Relaxed crystal structures

BaGaGe2As3 (Pnma), relaxed in r2SCAN+rVV10:
{"group": "Pnma", "cell": {"a": 9.448, "b": 3.981, "c": 18.083}, "sites": [["Ba", "4c", 0.2497, 0.25, 0.0446], ["Ge", "4c", 0.0143, 0.25, 0.6375], ["Ga", "4c", 0.3409, 0.25, 0.3542], ["Ge", "4c", 0.3856, 0.25, 0.7382], ["As", "4c", 0.0122, 0.25, 0.8822], ["As", "4c", 0.1148, 0.25, 0.4203], ["As", "4c", 0.2726, 0.25, 0.2244]]}

Rb2InGe4As7 (P21/m), relaxed in r2SCAN+rVV10:
{"group": "P2_1/m", "cell": {"a": 10.081, "b": 3.875, "c": 18.964, "beta": 89.47}, "sites": [["Rb", "2e", 0.2384, 0.25, 0.0385], ["Rb", "2e", 0.732, 0.25, 0.463], ["As", "2e", 0.0225, 0.25, 0.6442], ["Ge", "2e", 0.5154, 0.25, 0.8544], ["In", "2e", 0.3244, 0.25, 0.3462], ["Ge", "2e", 0.8112, 0.25, 0.1567], ["Ge", "2e", 0.4004, 0.25, 0.7339], ["Ge", "2e", 0.9064, 0.25, 0.7641], ["As", "2e", 0.0443, 0.25, 0.8709], ["As", "2e", 0.5166, 0.25, 0.6197], ["As", "2e", 0.0908, 0.25, 0.4147], ["As", "2e", 0.6085, 0.25, 0.0894], ["As", "2e", 0.2399, 0.25, 0.2157], ["As", "2e", 0.7532, 0.25, 0.2802]]}

Tm2GeTe (R-3m), relaxed in r2SCAN+rVV10:
{"group": "R-3m", "cell": {"a": 4.158, "c": 20.851}, "sites": [["Tm", "6c", 0, 0, 0.2609], ["Ge", "3a", 0, 0, 0], ["Te", "3b", 0, 0, 0.5]]}
